Relaxed structures from a DFT study of these cases:
- bis(cyclopentadienyl)dimethylhafnium adsorbed on a full inhibitor layer of ethanol (bound by EtOH → C2H5O* + ½ H2; 6.7 per nm²) on bare W(110)
- the reaction [C2H5O]* + HfCp2Me2 → Me* + [C2H5O]Hf(C5H5)2Me (HfCp2Me2 = bis(cyclopentadienyl)dimethylhafnium) at a full inhibitor layer of ethanol (bound by EtOH → C2H5O* + ½ H2; 6.7 per nm²) on bare W(110)
- the reaction HfCp2Me2 → Hf(C5H5)2Me* + Me* (HfCp2Me2 = bis(cyclopentadienyl)dimethylhafnium) at a full inhibitor layer of ethanol (bound by EtOH → C2H5O* + ½ H2; 6.7 per nm²) on bare W(110)
- bis(cyclopentadienyl)dimethylhafnium adsorbed on a full inhibitor layer of ethanol (bound by EtOH → C2H5O* + ½ H2; 6.7 per nm²), less one molecule per cell, on bare W(110)
- the reaction HfCp2Me2 → Hf(C5H5)2Me* + Me* (HfCp2Me2 = bis(cyclopentadienyl)dimethylhafnium) at a full inhibitor layer of ethanol (bound by EtOH → C2H5O* + ½ H2; 6.7 per nm²), less one molecule per cell, on bare W(110)
- the reaction [C2H5O]* + HfCp2Me2 → Me* + [C2H5O]Hf(C5H5)2Me (HfCp2Me2 = bis(cyclopentadienyl)dimethylhafnium) at a full inhibitor layer of ethanol (bound by EtOH → C2H5O* + ½ H2; 6.7 per nm²), less one molecule per cell, on bare W(110)

They can include metastable forms and reference structures, such as a clean host or a free molecule. Learned potentials proposed many of the starting structures, and made any amorphous part.

A slab (C30H61HfO9W84, net moment 1 μB), relaxed in r2SCAN+rVV10 with the first 42 atoms held:
185
Lattice="12.9382 0 0 -5.9863 11.47 0 0 0 30" pbc="T T F"
W 3.862 0.273 6
W 11.586 0.819 6
W 6.373 1.365 6
W 1.159 1.912 6
W 8.883 2.458 6
W 3.669 3.004 6
W -1.545 3.55 6
W 6.179 4.096 6
W 0.965 4.643 6
W 8.69 5.189 6
W 3.476 5.735 6
W -1.738 6.281 6
W 5.986 6.827 6
W 0.772 7.374 6
W 8.497 7.92 6
W 3.283 8.466 6
W -1.931 9.012 6
W 5.793 9.558 6
W 0.579 10.104 6
W -4.635 10.651 6
W 3.09 11.197 6
W 0 0 8.235
W 7.724 0.546 8.235
W 2.51 1.092 8.235
W 10.235 1.639 8.235
W 5.021 2.185 8.235
W -0.193 2.731 8.235
W 7.531 3.277 8.235
W 2.317 3.823 8.235
W 10.042 4.37 8.235
W 4.828 4.916 8.235
W -0.386 5.462 8.235
W 7.338 6.008 8.235
W 2.124 6.554 8.235
W -3.09 7.101 8.235
W 4.635 7.647 8.235
W -0.579 8.193 8.235
W 7.145 8.739 8.235
W 1.931 9.285 8.235
W -3.283 9.832 8.235
W 4.441 10.378 8.235
W -0.772 10.924 8.235
W 3.871 0.279 10.484
W 11.582 0.814 10.485
W 6.375 1.384 10.473
W 1.152 1.908 10.462
W 8.885 2.469 10.452
W 3.674 3.018 10.488
W -1.544 3.542 10.476
W 6.192 4.101 10.475
W 0.956 4.651 10.462
W 8.699 5.198 10.48
W 3.488 5.758 10.462
W -1.734 6.293 10.461
W 5.992 6.841 10.479
W 0.762 7.381 10.467
W 8.501 7.917 10.491
W 3.282 8.466 10.458
W -1.931 9.013 10.483
W 5.774 9.533 10.523
W 0.57 10.093 10.466
W -4.646 10.64 10.474
W 3.087 11.191 10.478
W 7.713 0.592 12.524
W 10.071 4.371 12.545
W 2.442 1.021 12.587
W -0.223 2.684 12.647
W 2.348 3.83 12.644
W 4.827 4.972 12.575
W 2.197 6.513 12.564
W 0.094 0.044 12.674
W 10.251 1.656 12.695
W 5.092 2.214 12.741
W 7.491 3.293 12.7
W -0.343 5.45 12.68
W 7.381 6.041 12.673
W -3.068 7.106 12.69
W -0.516 8.133 12.655
W 7.119 8.691 12.654
W 1.921 9.307 12.687
W -3.167 9.845 12.655
W 4.295 10.372 12.653
W -0.788 10.946 12.669
W 4.685 7.706 12.907
O 3.152 2.342 14.03
O 10.371 0.24 14.313
O 5.283 0.814 14.333
O 0.033 4.036 14.301
C 3.06 5.169 14.311
O -3.302 8.502 14.312
O 7.089 10.127 14.25
O 7.478 4.67 14.356
O 0.663 8.788 14.355
H 4.14 5.104 14.632
H 2.782 6.234 14.557
O 4.744 7.543 14.834
H 7.135 1.296 15.1
H 9.36 4.325 15.142
H 2.528 4.594 15.074
H 2.528 11.307 15.107
H -1.643 3.227 15.176
H 0.917 6.926 15.204
H 1.882 0.432 15.436
C 8.429 4.86 15.401
H -1.768 9.393 15.369
H 5.426 9.682 15.366
C 9.527 0.096 15.455
C 6.115 1.078 15.457
C 2.93 2.284 15.459
C -0.725 3.749 15.482
H 8.687 5.926 15.462
H 6.643 7.195 15.533
C 0.844 7.978 15.517
C -2.508 8.593 15.498
C 6.466 9.963 15.53
H -1.566 5.703 15.571
H 5.563 5.828 15.62
H -1.963 7.651 15.606
H 3.608 0.259 15.705
H 9.183 2.191 15.68
H 2.017 2.857 15.655
H 2.958 8.343 15.74
H 12.371 0.62 15.831
C 5.602 6.916 15.758
C 2.745 0.871 15.938
H 5.758 2.003 15.925
H 3.768 2.79 15.944
H 0.325 10.472 15.891
H 6.961 9.116 16.006
H 3.892 10.706 16.032
H -0.142 3.049 16.094
H -0.069 8.061 16.116
C -1.063 5.002 16.244
C 9.52 1.352 16.291
C 2.045 8.385 16.336
C 6.563 11.185 16.416
C 0.125 11.395 16.435
H 7.541 3.333 16.637
H -3.919 9.776 16.608
H 10.511 1.583 16.681
C 7.879 4.365 16.723
H -0.171 5.484 16.653
C -3.365 8.845 16.716
H 1.934 9.388 16.748
H -4.078 8.03 16.87
H -5.41 11.265 16.909
H 2.573 0.87 17.018
H 7.035 4.973 17.049
H -0.827 11.301 16.957
H 8.842 1.242 17.141
H -1.732 4.76 17.073
H 6.891 0.069 17.186
C 5.227 7.267 17.185
H 2.153 7.688 17.173
H 5.801 11.124 17.197
H 2.296 5.232 17.315
H 5.17 8.348 17.326
H 4.259 6.838 17.443
H 8.655 4.407 17.493
H -2.732 8.922 17.604
H 5.971 6.868 17.88
H 1.472 2.752 17.981
C 2.271 4.812 18.311
H 0.042 7.927 18.406
H -0.933 2.677 18.669
C 1.886 3.486 18.655
H -2.268 6.584 18.668
H 10.706 3.706 19.282
C -0.308 7.431 19.299
C -1.193 3.406 19.443
C -1.54 6.749 19.449
C 2.723 5.44 19.504
H 3.099 6.449 19.581
Hf 0.299 5.066 19.74
C 2.071 3.314 20.04
H -1.179 2.847 20.395
H 1.827 2.427 20.605
C 2.577 4.524 20.575
C 0.36 7.388 20.551
C -1.625 6.27 20.771
H 1.318 7.835 20.772
H -2.429 5.675 21.174
C -0.442 6.649 21.461
H 2.836 4.702 21.607
H -0.229 6.474 22.504

A slab (C18H45O9W84), relaxed in r2SCAN+rVV10 with the first 42 atoms held:
156
Lattice="12.9382 0 0 -5.9863 11.47 0 0 0 25" pbc="T T F"
W 3.862 0.273 6
W 11.586 0.819 6
W 6.373 1.365 6
W 1.159 1.912 6
W 8.883 2.458 6
W 3.669 3.004 6
W -1.545 3.55 6
W 6.179 4.096 6
W 0.965 4.643 6
W 8.69 5.189 6
W 3.476 5.735 6
W -1.738 6.281 6
W 5.986 6.827 6
W 0.772 7.374 6
W 8.497 7.92 6
W 3.283 8.466 6
W -1.931 9.012 6
W 5.793 9.558 6
W 0.579 10.104 6
W -4.635 10.651 6
W 3.09 11.197 6
W 0 0 8.235
W 7.724 0.546 8.235
W 2.51 1.092 8.235
W 10.235 1.639 8.235
W 5.021 2.185 8.235
W -0.193 2.731 8.235
W 7.531 3.277 8.235
W 2.317 3.823 8.235
W 10.042 4.37 8.235
W 4.828 4.916 8.235
W -0.386 5.462 8.235
W 7.338 6.008 8.235
W 2.124 6.554 8.235
W -3.09 7.101 8.235
W 4.635 7.647 8.235
W -0.579 8.193 8.235
W 7.145 8.739 8.235
W 1.931 9.285 8.235
W -3.283 9.832 8.235
W 4.441 10.378 8.235
W -0.772 10.924 8.235
W 5.992 6.834 10.445
W 3.861 0.274 10.505
W 11.571 0.803 10.486
W 6.37 1.366 10.459
W 1.166 1.927 10.497
W 8.895 2.478 10.464
W 3.664 3.004 10.504
W -1.551 3.549 10.479
W 6.179 4.104 10.46
W 0.96 4.649 10.481
W 8.706 5.204 10.489
W 3.47 5.721 10.471
W -1.738 6.295 10.461
W 0.766 7.374 10.48
W 8.507 7.918 10.479
W 3.287 8.474 10.465
W -1.934 9.014 10.493
W 5.794 9.551 10.49
W 0.57 10.085 10.463
W -4.631 10.661 10.474
W 3.099 11.186 10.473
W 7.728 0.537 12.516
W 0.077 0.055 12.629
W -0.315 2.669 12.615
W 7.489 3.225 12.615
W 4.807 4.885 12.613
W -0.418 5.491 12.634
W 7.32 6.068 12.641
W 2.179 6.536 12.592
W 4.62 7.596 12.6
W 7.087 8.684 12.602
W 2.413 1.04 12.704
W 10.251 1.646 12.713
W 5.121 2.236 12.678
W 10.013 4.421 12.656
W -3.049 7.171 12.703
W -0.5 8.151 12.687
W 1.962 9.341 12.678
W -3.227 9.878 12.682
W -0.795 10.967 12.677
W 2.362 3.86 12.774
W 4.367 10.347 12.762
O 0.429 4.062 13.993
O 8.195 4.615 14.038
O 6.289 10.101 13.993
O 5.118 0.882 14.312
O 2.566 2.424 14.263
O -3.32 8.48 14.341
O 0.887 8.624 14.317
O 10.234 0.292 14.351
H 1.693 6.755 14.853
H 6.996 1.278 15.052
H 2.39 11.342 15.137
C 1.513 7.769 15.296
H -1.565 9.09 15.251
C 5.996 1.01 15.435
H 4.216 2.947 15.372
C 0.132 4.354 15.409
H -0.634 5.14 15.394
C 6.438 9.79 15.41
C 9.394 0.092 15.489
C 7.89 4.549 15.46
H 2.494 8.195 15.52
C -2.466 8.514 15.496
H 7.222 9.029 15.481
C 3.165 2.699 15.554
H -1.288 2.758 15.601
H 6.917 5.03 15.592
H 0.378 10.375 15.637
H 7.786 3.493 15.718
H -2.158 7.485 15.7
H 5.495 9.339 15.727
H 9.289 2.198 15.819
H -5.22 11.452 15.764
H 1.042 4.745 15.889
H 3.307 0.602 15.956
H 5.655 1.859 16.035
H 0.369 2.33 16.044
H 2.715 3.608 15.974
H 9.042 6.275 15.977
H 3.754 10.66 16.006
H 12.005 0.302 16.111
C -0.379 3.119 16.088
H 9.941 4.747 16.078
C 6.804 11.024 16.181
C 8.973 5.223 16.256
H -0.273 7.152 16.324
C 0.048 11.214 16.251
C 9.422 1.289 16.409
C 3.015 1.516 16.475
C 0.698 7.594 16.545
H -3.513 10.119 16.476
C -3.177 9.104 16.688
H -0.934 10.984 16.665
H 1.994 1.409 16.836
H 10.367 1.369 16.947
H -4.042 8.501 16.974
H 0.546 8.55 17.05
H 8.618 1.225 17.145
H -0.591 3.343 17.137
H 0.744 11.326 17.087
H 1.254 6.899 17.185
H 6.981 10.774 17.23
O 2.406 5.161 17.26
H 8.743 5.159 17.322
H 3.654 1.65 17.351
H -2.494 9.138 17.541
H 1.789 3.43 18.205
C 2.164 4.465 18.403
H 0.184 5.259 18.806
H 3.092 4.306 19.001
C 1.139 5.139 19.327
H 1.489 6.133 19.616
H 0.969 4.553 20.235

A slab (C30H61HfO9W84), relaxed in r2SCAN+rVV10 with the first 42 atoms held:
185
Lattice="12.9382 0 0 -5.9863 11.47 0 0 0 30" pbc="T T F"
W 3.862 0.273 6
W 11.586 0.819 6
W 6.373 1.365 6
W 1.159 1.912 6
W 8.883 2.458 6
W 3.669 3.004 6
W -1.545 3.55 6
W 6.179 4.096 6
W 0.965 4.643 6
W 8.69 5.189 6
W 3.476 5.735 6
W -1.738 6.281 6
W 5.986 6.827 6
W 0.772 7.374 6
W 8.497 7.92 6
W 3.283 8.466 6
W -1.931 9.012 6
W 5.793 9.558 6
W 0.579 10.104 6
W -4.635 10.651 6
W 3.09 11.197 6
W 0 0 8.235
W 7.724 0.546 8.235
W 2.51 1.092 8.235
W 10.235 1.639 8.235
W 5.021 2.185 8.235
W -0.193 2.731 8.235
W 7.531 3.277 8.235
W 2.317 3.823 8.235
W 10.042 4.37 8.235
W 4.828 4.916 8.235
W -0.386 5.462 8.235
W 7.338 6.008 8.235
W 2.124 6.554 8.235
W -3.09 7.101 8.235
W 4.635 7.647 8.235
W -0.579 8.193 8.235
W 7.145 8.739 8.235
W 1.931 9.285 8.235
W -3.283 9.832 8.235
W 4.441 10.378 8.235
W -0.772 10.924 8.235
W 6.186 4.098 10.446
W 3.867 0.266 10.495
W 11.572 0.809 10.484
W 6.378 1.372 10.463
W 1.17 1.938 10.496
W 8.898 2.481 10.467
W 3.671 3.006 10.513
W -1.548 3.553 10.485
W 0.957 4.635 10.482
W 8.703 5.195 10.489
W 3.462 5.709 10.475
W -1.741 6.285 10.479
W 5.987 6.818 10.458
W 0.766 7.372 10.482
W 8.51 7.922 10.465
W 3.293 8.474 10.457
W -1.928 9.011 10.492
W 5.788 9.548 10.49
W 0.571 10.085 10.466
W -4.632 10.654 10.46
W 3.098 11.181 10.475
W 7.737 0.538 12.521
W 2.168 6.551 12.549
W 0.067 0.06 12.619
W 5.131 2.23 12.637
W -0.301 2.687 12.631
W -0.37 5.475 12.641
W 7.277 6.11 12.588
W 4.579 7.643 12.606
W 7.067 8.722 12.598
W 2.409 1.017 12.66
W 10.275 1.626 12.672
W 7.533 3.232 12.654
W 10 4.442 12.692
W 4.777 4.901 12.669
W -3.116 7.122 12.692
W -0.51 8.145 12.681
W 1.935 9.33 12.692
W -3.22 9.847 12.668
W -0.793 10.96 12.679
W 4.356 10.342 12.782
W 2.389 3.817 12.925
O 6.339 10.157 14.043
O 0.43 4.035 14.123
O 10.135 0.321 14.346
O 5.032 0.907 14.27
O 2.595 2.19 14.337
O 8.609 3.952 14.333
O -3.336 8.471 14.339
O 0.746 8.804 14.377
C 3.481 4.758 14.691
H 4.521 5.232 14.685
H 7.76 5.805 14.814
H 8.128 0.257 14.862
H 1.595 7.031 14.997
H 2.903 5.566 15.15
H 6.684 1.679 15.236
C 9.128 0.241 15.344
H 0.855 1.692 15.28
C 8.03 4.825 15.291
H -0.4 5.527 15.279
H 3.584 3.952 15.423
C 0.071 4.546 15.438
C 1.391 8.044 15.396
H -1.69 9.196 15.368
C 6.8 9.893 15.393
H -5.061 10.063 15.367
C 5.71 1.227 15.482
C 1.885 1.961 15.547
H -1.738 3.412 15.539
H -1.988 7.461 15.486
C -2.477 8.441 15.483
H 7.103 4.365 15.649
H 2.359 8.52 15.589
H 6.616 8.83 15.581
H 2.747 0.015 15.732
H 9.172 2.322 15.789
H 0.463 10.711 15.81
H 3.209 10.728 15.828
H 5.123 2.002 15.986
H 1.002 4.721 15.984
H 9.885 5.598 16.048
H 1.875 2.897 16.114
H 12.18 0.334 16.162
C -0.883 3.645 16.176
C 5.882 0.003 16.348
C 9.249 1.377 16.328
C 2.508 0.865 16.376
C 8.98 5.118 16.429
H 3.719 7.045 16.362
C 6.135 10.749 16.435
H -0.42 2.71 16.487
H 6.276 6.37 16.539
H -0.312 7.356 16.554
H 5.091 10.474 16.572
H -1.07 11.044 16.618
C 0.615 7.913 16.689
H -4.12 7.981 16.794
C -3.248 8.635 16.772
H 3.421 1.2 16.868
H 10.206 1.34 16.852
H 9.257 4.199 16.945
H -3.587 9.663 16.899
H 5.193 4.164 16.997
H 1.801 0.544 17.145
H 8.445 1.33 17.066
H -1.243 4.163 17.067
H 0.373 8.888 17.115
H 8.505 5.786 17.151
C 4.387 7.348 17.152
H 6.412 0.261 17.269
C 5.742 6.973 17.256
H 1.236 7.362 17.401
H 6.65 10.592 17.387
H -2.604 8.385 17.621
C 5.489 4.118 18.049
H 1.463 3.802 18.094
H 6.584 4.098 18.079
C 4.06 8.133 18.282
H 5.137 3.159 18.449
C 6.263 7.532 18.446
H 3.092 8.56 18.502
O 2.686 5.339 18.641
H 0.021 5.783 18.553
H 7.274 7.421 18.813
C 1.661 4.439 18.967
C 5.224 8.252 19.078
Hf 4.507 5.819 19.152
C 0.391 5.164 19.371
H -0.387 4.447 19.643
H 1.978 3.767 19.777
H 5.303 8.796 20.007
H 0.577 5.815 20.229
H 6.639 4.028 20.699
H 4.113 3.158 20.87
C 5.786 4.623 20.983
C 4.45 4.161 21.082
C 5.798 5.994 21.301
H 6.665 6.636 21.316
C 3.64 5.248 21.464
H 2.57 5.226 21.599
C 4.463 6.392 21.578
H 4.137 7.381 21.861

A slab (C17H43O8W84), relaxed in r2SCAN+rVV10 with the first 42 atoms held:
152
Lattice="12.9382 0 0 -5.9863 11.47 0 0 0 30" pbc="T T F"
W 3.862 0.273 6
W 11.586 0.819 6
W 6.373 1.365 6
W 1.159 1.912 6
W 8.883 2.458 6
W 3.669 3.004 6
W -1.545 3.55 6
W 6.179 4.096 6
W 0.965 4.643 6
W 8.69 5.189 6
W 3.476 5.735 6
W -1.738 6.281 6
W 5.986 6.827 6
W 0.772 7.374 6
W 8.497 7.92 6
W 3.283 8.466 6
W -1.931 9.012 6
W 5.793 9.558 6
W 0.579 10.104 6
W -4.635 10.651 6
W 3.09 11.197 6
W 0 0 8.235
W 7.724 0.546 8.235
W 2.51 1.092 8.235
W 10.235 1.639 8.235
W 5.021 2.185 8.235
W -0.193 2.731 8.235
W 7.531 3.277 8.235
W 2.317 3.823 8.235
W 10.042 4.37 8.235
W 4.828 4.916 8.235
W -0.386 5.462 8.235
W 7.338 6.008 8.235
W 2.124 6.554 8.235
W -3.09 7.101 8.235
W 4.635 7.647 8.235
W -0.579 8.193 8.235
W 7.145 8.739 8.235
W 1.931 9.285 8.235
W -3.283 9.832 8.235
W 4.441 10.378 8.235
W -0.772 10.924 8.235
W 6.187 4.098 10.443
W 3.866 0.267 10.495
W 11.572 0.809 10.484
W 6.378 1.37 10.461
W 1.169 1.938 10.501
W 8.898 2.48 10.467
W 3.67 3.005 10.513
W -1.548 3.553 10.486
W 0.957 4.634 10.484
W 8.703 5.195 10.49
W 3.461 5.708 10.474
W -1.741 6.286 10.479
W 5.986 6.817 10.456
W 0.765 7.373 10.482
W 8.511 7.923 10.465
W 3.291 8.474 10.457
W -1.928 9.013 10.493
W 5.788 9.548 10.488
W 0.571 10.085 10.466
W -4.633 10.655 10.462
W 3.098 11.181 10.475
W 7.731 0.534 12.521
W 2.167 6.548 12.547
W 0.066 0.059 12.625
W 5.128 2.232 12.631
W -0.305 2.687 12.634
W -0.374 5.472 12.64
W 7.279 6.111 12.59
W 4.579 7.639 12.6
W 7.066 8.721 12.595
W 2.407 1.019 12.669
W 10.273 1.628 12.671
W 7.53 3.231 12.65
W 9.996 4.442 12.693
W 4.777 4.898 12.666
W -3.113 7.125 12.694
W -0.505 8.152 12.679
W 1.936 9.326 12.698
W -3.223 9.846 12.672
W -0.796 10.96 12.676
W 4.356 10.339 12.777
W 2.396 3.818 12.938
O 6.324 10.148 14.045
O 0.416 4.042 14.126
O 10.124 0.322 14.341
O 5.01 0.916 14.267
O 2.575 2.197 14.349
O 8.567 3.978 14.332
O -3.317 8.463 14.347
O 0.809 8.762 14.394
C 3.519 4.761 14.708
H 4.568 5.214 14.687
H 8.111 0.276 14.84
H 7.689 5.833 14.79
H 1.516 6.913 14.965
H 6.661 1.675 15.241
H 2.973 5.582 15.182
C 9.108 0.252 15.329
H 0.824 1.729 15.288
C 7.96 4.855 15.271
H -0.38 5.549 15.285
H -1.635 9.157 15.336
H 3.624 3.944 15.428
C 0.055 4.551 15.44
C 1.433 7.937 15.378
C 6.738 9.846 15.4
H -5.112 9.926 15.398
C 5.689 1.215 15.482
H -1.809 3.506 15.529
H -1.977 7.433 15.488
H 2.451 8.311 15.535
C -2.439 8.426 15.477
C 1.862 1.963 15.557
H 7.025 4.395 15.609
H 6.467 8.799 15.58
H 0.421 10.685 15.746
H -3.338 11.453 15.675
H 9.151 2.333 15.775
H 3.172 10.738 15.812
H 5.097 1.979 16.002
H 0.984 4.686 16
H 12.238 0.331 16.143
H 1.878 2.882 16.15
H 9.787 5.655 16.064
C -0.937 3.679 16.161
C 2.455 0.824 16.347
C 9.233 1.388 16.312
C -0.122 11.44 16.318
H -0.517 2.714 16.441
C 8.881 5.164 16.426
C 6.125 10.757 16.431
H -0.29 7.413 16.593
H 5.064 10.558 16.563
H -1.088 11.018 16.598
C 0.688 7.882 16.695
H 3.388 1.107 16.83
H 10.192 1.353 16.83
C -3.178 8.664 16.777
H -4.046 8.008 16.851
H -3.514 9.695 16.873
H 9.163 4.251 16.95
H 1.751 0.509 17.122
H 8.435 1.337 17.057
H -1.261 4.192 17.07
H 8.378 5.827 17.134
H 0.55 8.88 17.114
H 6.419 0.194 17.232
H 1.274 7.293 17.406
H 6.627 10.587 17.387
H -2.512 8.448 17.618

A molecule (C13H18HfO), relaxed in r2SCAN+rVV10:
33
C13H18HfO
C -3.246 -1.37 1
C -2.254 -1.685 -0.104
O -1.414 -0.597 -0.347
H -3.912 -2.216 1.177
H -3.85 -0.502 0.73
H -2.721 -1.142 1.931
H -1.663 -2.574 0.164
H -2.79 -1.927 -1.03
Hf 0.341 0.21 -0.247
C 2.476 -0.242 0.997
C 1.413 -0.46 1.912
C 0.702 -1.603 1.484
C 1.3 -2.073 0.297
C 2.4 -1.235 -0.001
H 3.209 0.548 1.055
H 1.204 0.12 2.797
H -0.174 -2.016 1.961
H 0.959 -2.906 -0.3
H 3.053 -1.33 -0.853
C -0.853 2.284 0.52
C 0.486 2.441 0.945
C 1.298 2.579 -0.205
C 0.458 2.503 -1.339
C -0.869 2.322 -0.892
H -1.709 2.13 1.16
H 0.828 2.464 1.968
H 2.369 2.71 -0.218
H 0.778 2.559 -2.367
H -1.737 2.183 -1.518
C 0.918 -0.228 -2.38
H 1.887 0.174 -2.693
H 0.163 0.188 -3.055
H 0.948 -1.309 -2.551
